Relaxed structures: Ia-3 La2O3(110) on F-43m InP(110)

1 cell of La2O3(110) on 4 of InP(110), with [1-11] along [1-1-1]; the film is strained by +3.9% and +3.9% in the plane and −3.4% along its normal. The learned potential PET-MAD placed the film on the substrate, for up to three pairs of terminations. DFT then relaxed up to 6 Å on each side of the interface, with the rest of the substrate held and the rest of the film rigid, and the same atoms of each slab alone.

The strained slab of Ia-3 La2O3(110) alone (40 La and 60 O atoms), relaxed in r2SCAN+rVV10:
100
Lattice="8.3241 5.886 0 -8.3241 5.886 0 0 0 30.72" pbc="T T F"
O -0.129 0.528 6.536
La 2.357 8.026 6.598
O -4.423 7.096 6.676
La -2.147 1.857 6.775
O -4.002 3.462 6.765
La -2.176 7.639 6.76
La 1.613 2.062 6.911
O 3.893 6.49 6.921
O 0.159 7.02 6.875
O -0.471 3.373 7.025
La -4.508 5.168 8.234
O -2.092 9.433 8.153
O 1.837 9.45 8.315
O 2.14 3.908 8.449
La -0.004 5.134 8.446
La -0.126 10.982 8.476
O -2.272 6.341 8.594
La 4.303 5.053 8.737
O 6.3 6.64 8.806
O -6.553 6.652 8.805
O -0.322 3.497 10.35
O -4.191 3.922 10.308
La -1.865 8.07 10.321
La 1.963 2.579 10.5
O 3.725 6.645 10.514
O 0.219 6.672 10.479
La 1.995 8.405 10.499
O -0.179 9.747 10.632
La -2.45 2.222 10.684
O 4.324 3.472 10.656
O -6.222 6.661 12.124
La -0.369 5.103 12.208
O -2.345 6.704 12.207
O 6.297 6.343 12.312
La -4.254 5.14 12.412
La 4.069 5.139 12.413
O 1.831 3.942 12.517
O 2.157 9.465 12.616
La 0.185 11.068 12.62
O -2.297 3.622 12.702
La 2.257 2.194 14.146
O -0.039 6.403 14.196
O 3.824 6.795 14.184
La -2.186 1.821 14.349
O 4.375 3.624 14.318
La -2.179 7.758 14.347
O -0.406 9.516 14.381
O 0.15 0.913 14.51
O -4.31 6.398 14.505
La 1.712 8.075 14.551
O -2.058 3.62 15.996
O 1.82 3.579 16.081
La 3.794 5.168 16.081
O 2.136 9.829 16.184
La -0.093 5.142 16.284
La -0.093 11.034 16.287
O 5.994 6.342 16.389
La -3.979 5.114 16.491
O -2.004 6.701 16.49
O 1.869 6.662 16.572
La -1.901 2.211 18.021
O 4.123 3.878 18.068
O -0.34 9.376 18.059
O 0.213 0.769 18.193
La 1.989 2.525 18.225
La 1.993 8.464 18.219
O -4.562 6.653 18.256
O -4.012 3.486 18.384
O -0.154 3.885 18.378
La -2.445 8.088 18.423
O 2.077 6.671 19.856
O 5.974 6.699 19.924
La -0.383 10.993 19.941
La -4.246 5.149 20.129
La 4.084 5.141 20.122
O -2.012 6.353 20.064
O 1.844 9.855 20.209
O 2.15 3.608 20.345
La 0.211 5.216 20.297
O -2.305 9.495 20.408
O -0.05 0.58 21.91
La 2.254 8.158 21.903
O -3.997 3.628 22.012
O -4.502 6.791 21.959
La -2.191 1.912 22.088
O -0.377 3.703 22.203
O 4.056 6.404 22.211
La -2.197 7.709 22.192
O 0.153 6.747 22.312
La 1.789 2.33 22.436
O -2.249 9.633 23.545
O 1.728 9.658 23.563
La -4.633 5.252 23.718
O 2.152 4.241 23.817
La -0.119 5.174 23.886
O -2.279 5.937 23.91
La -0.048 11.176 23.884
La 4.447 5.162 24.071
O 6.256 6.637 24.087
O -6.482 6.608 24.151

The interface (44 In, 40 La, 60 O and 44 P atoms), relaxed in r2SCAN+rVV10:
188
Lattice="8.3241 5.886 0 -8.3241 5.886 0 0 0 53.76" pbc="T T F"
P -2.083 4.235 6.635
P 2.079 4.235 6.635
P -2.083 10.121 6.635
P 2.079 10.121 6.635
In -4.165 5.468 7.296
In -0.003 5.468 7.296
In 4.159 5.468 7.296
In -0.003 11.354 7.296
In -2.079 2.93 8.856
In 2.084 2.93 8.856
In -2.079 8.816 8.856
In 2.084 8.816 8.856
P 0.002 1.466 8.956
P -4.16 7.352 8.956
P 0.002 7.352 8.956
P 4.164 7.352 8.956
P -2.08 4.383 10.989
P 2.082 4.383 10.989
In -4.16 5.865 11.049
In 0.002 5.865 11.049
In 4.164 5.865 11.049
P -2.08 10.269 10.989
P 2.082 10.269 10.989
In 0.002 11.752 11.049
P 0 1.472 13.095
In -2.081 2.943 13.095
In 2.081 2.943 13.095
P -4.162 7.357 13.095
P 0 7.358 13.095
P 4.162 7.357 13.095
In -2.081 8.829 13.095
In 2.081 8.829 13.095
In 0 0 15.177
P -6.243 4.414 15.177
P -2.081 4.415 15.177
P 2.081 4.415 15.177
P 6.243 4.414 15.177
In -4.162 5.886 15.177
In 0 5.886 15.177
In 4.162 5.886 15.177
P 0 1.472 17.258
In -2.081 2.943 17.258
In 2.081 2.943 17.258
P -4.162 7.357 17.258
P 0 7.358 17.258
P 4.162 7.357 17.258
In -2.081 8.829 17.258
In 2.081 8.829 17.258
In 0 0 19.339
P -6.243 4.414 19.339
P -2.081 4.415 19.339
P 2.081 4.415 19.339
P 6.243 4.414 19.339
In -4.162 5.886 19.339
In 0 5.886 19.339
In 4.162 5.886 19.339
P 0 1.472 21.42
In -2.081 2.943 21.42
In 2.081 2.943 21.42
P -4.162 7.357 21.42
P 0 7.358 21.42
P 4.162 7.357 21.42
In -2.081 8.829 21.42
In 2.081 8.829 21.42
In 0.005 0.026 23.523
P -6.249 4.422 23.481
P -2.094 4.396 23.517
P 2.09 4.408 23.509
In -4.169 5.9 23.52
In -0.013 5.857 23.457
In 4.176 5.885 23.501
P -2.072 10.303 23.484
P -0.053 7.39 25.518
In 2.098 8.788 25.518
P 0.036 1.468 25.635
In -2.071 2.918 25.611
In 2.108 2.981 25.633
P 4.177 7.341 25.588
In -2.154 8.882 25.591
P -4.179 7.321 25.658
In -0.022 5.481 27.125
In -4.237 5.538 27.521
In 0.041 11.468 27.498
In 4.196 5.82 27.646
P 2.062 10 27.7
P -2.114 10.221 27.715
P -2.068 4.268 27.82
P 2.091 4.393 27.799
O 0.132 0.547 29.419
O -4.327 6.378 29.457
O 4.224 6.845 29.52
La -2.431 7.878 29.675
La 2.054 1.996 29.892
La 1.947 7.767 29.852
La -1.757 1.934 29.997
O -0.215 8.61 30.221
O 0.188 3.178 30.441
O 4.166 3.191 30.46
La 0.212 10.668 31.351
O 1.835 6.135 31.501
O -2.152 6.501 31.529
La -4.191 5.172 31.633
La 4.143 5.236 31.612
O 2.355 9.247 31.555
O -2.465 3.428 31.748
O 6.452 6.172 31.733
O -6.33 6.469 31.807
La -0.332 4.86 31.885
O 4.239 3.494 33.379
La 1.749 7.768 33.43
O -0.196 9.43 33.386
La -2.108 1.921 33.624
O 0.101 3.121 33.576
La -2.145 7.854 33.589
O 3.979 6.613 33.676
La 2.32 1.968 33.809
O -4.04 6.257 33.791
O -0.15 6.33 33.895
La 4.398 4.868 35.344
O -2.364 3.589 35.382
O 2.098 9.087 35.392
La -0.032 4.501 35.542
O 6.513 6.31 35.516
La -0.036 10.441 35.548
O -6.587 6.312 35.58
O 2.287 3.593 35.707
La -4.469 4.877 35.746
O -2.179 9.08 35.701
O 0.077 6.304 37.193
La -2.393 1.976 37.277
O 3.954 6.262 37.276
O -4.052 6.622 37.381
La 2.045 1.94 37.483
La 2.045 7.825 37.482
O -0.194 3.138 37.586
La -1.84 7.784 37.69
O 0.132 9.386 37.686
O -4.322 3.457 37.772
La 0.232 4.885 39.215
O -6.525 6.171 39.254
O 6.26 6.562 39.266
O 2.35 3.455 39.388
La 4.12 5.207 39.416
La -4.211 5.258 39.419
O -2.43 9.335 39.451
O -1.875 6.166 39.58
O 1.99 6.567 39.575
La -0.312 10.776 39.62
O -4.083 3.459 41.066
La 1.769 1.911 41.15
O -0.205 3.5 41.151
O 0.111 9.023 41.254
La -2.118 1.938 41.353
La -2.117 7.817 41.356
O -4.355 6.623 41.458
O -0.155 0.418 41.642
O 4.296 6.265 41.559
La 2.321 7.852 41.561
O 2.121 3.223 43.131
La -3.928 4.851 43.074
O -2.375 9.49 43.108
O -1.791 6.307 43.225
La -0.048 4.569 43.257
O 1.737 6.289 43.27
La -0.005 10.387 43.252
O -2.178 3.163 43.445
La 3.825 4.89 43.423
O 2.271 9.458 43.415
O 0.179 0.429 44.943
O -4.343 6.318 44.947
La -2.341 7.897 45.023
O 4.216 6.607 45.158
La 2.073 1.979 45.282
La 1.949 7.826 45.316
O -0.194 9.072 45.303
O 0.109 3.524 45.437
La -1.878 1.914 45.513
O 4.05 3.534 45.616
O 2.421 9.571 46.729
O -1.917 6.463 46.801
La 0.329 10.905 46.838
O 1.804 5.935 46.907
O -2.374 3.591 46.991
La -4.229 5.202 46.964
La 4.133 5.31 47.022
O 6.373 5.868 47.099
La -0.397 4.916 47.184
O -6.24 6.555 47.201

The strained slab of Ia-3 La2O3(110) alone (40 La and 60 O atoms), relaxed in r2SCAN+rVV10:
100
Lattice="8.3241 5.886 0 -8.3241 5.886 0 0 0 30.72" pbc="T T F"
O 0.119 0.492 6.533
O -4.302 6.314 6.597
La -2.509 7.821 6.658
La 2.01 1.811 6.846
O 4.244 7.057 6.81
La 2.06 7.801 6.828
O -0.217 8.714 6.921
La -1.737 1.842 6.976
O 0.21 3.326 7.116
O 4.17 3.32 7.159
La 0.182 10.663 8.266
O 1.81 6.206 8.387
La 4.138 5.291 8.518
O -2.1 6.551 8.486
O 2.322 9.279 8.508
La -4.175 5.169 8.613
O -2.372 3.451 8.696
O 6.456 6.175 8.728
La -0.304 4.826 8.804
O -6.33 6.494 8.799
O 4.256 3.48 10.293
La 1.737 7.779 10.393
O -0.203 9.383 10.358
O 0.123 3.122 10.488
La -2.119 1.932 10.579
O 3.967 6.622 10.64
La -2.128 7.843 10.581
La 2.34 1.974 10.771
O -4.021 6.268 10.774
O -0.116 6.304 10.846
O -2.364 3.596 12.332
La 4.399 4.875 12.294
O 2.099 9.094 12.341
La -0.031 4.508 12.492
O -6.586 6.319 12.529
O 6.514 6.317 12.466
La -0.035 10.447 12.498
O 2.288 3.6 12.657
La -4.469 4.884 12.696
O -2.178 9.087 12.651
O 0.078 6.311 14.143
La -2.392 1.983 14.227
O 3.955 6.269 14.226
O -4.051 6.629 14.331
La 2.046 1.947 14.433
La 2.046 7.832 14.432
O -0.193 3.144 14.536
La -1.839 7.79 14.64
O 0.133 9.393 14.636
O -4.321 3.464 14.721
La 0.233 4.892 16.165
O -6.525 6.177 16.203
O 6.261 6.569 16.215
O 2.351 3.462 16.338
La 4.121 5.214 16.366
La -4.21 5.264 16.369
O -2.43 9.342 16.401
O -1.874 6.173 16.53
O 1.99 6.574 16.524
La -0.312 10.783 16.57
O -4.082 3.466 18.015
La 1.77 1.917 18.1
O -0.204 3.507 18.101
O 0.112 9.029 18.204
La -2.117 1.944 18.303
La -2.117 7.824 18.306
O -4.354 6.63 18.408
O 4.296 6.271 18.509
La 2.321 7.858 18.511
O -0.155 0.424 18.592
La -3.927 4.858 20.024
O 2.122 3.229 20.081
O -2.374 9.497 20.058
La -0.048 4.576 20.207
O -1.79 6.313 20.175
O 1.738 6.295 20.22
La -0.004 10.393 20.202
O -2.177 3.17 20.395
La 3.826 4.897 20.372
O 2.272 9.464 20.364
O 0.179 0.436 21.893
O -4.342 6.325 21.896
La -2.34 7.903 21.972
O 4.217 6.613 22.107
La 2.074 1.986 22.231
La 1.95 7.832 22.265
O -0.193 9.078 22.253
O 0.11 3.531 22.386
La -1.877 1.921 22.462
O 4.051 3.54 22.565
O 2.422 9.577 23.679
O -1.916 6.47 23.751
La 0.329 10.911 23.788
O -2.373 3.598 23.941
La -4.228 5.208 23.914
O 1.805 5.942 23.857
La 4.134 5.317 23.971
O 6.374 5.874 24.048
La -0.396 4.923 24.134
O -6.239 6.562 24.151
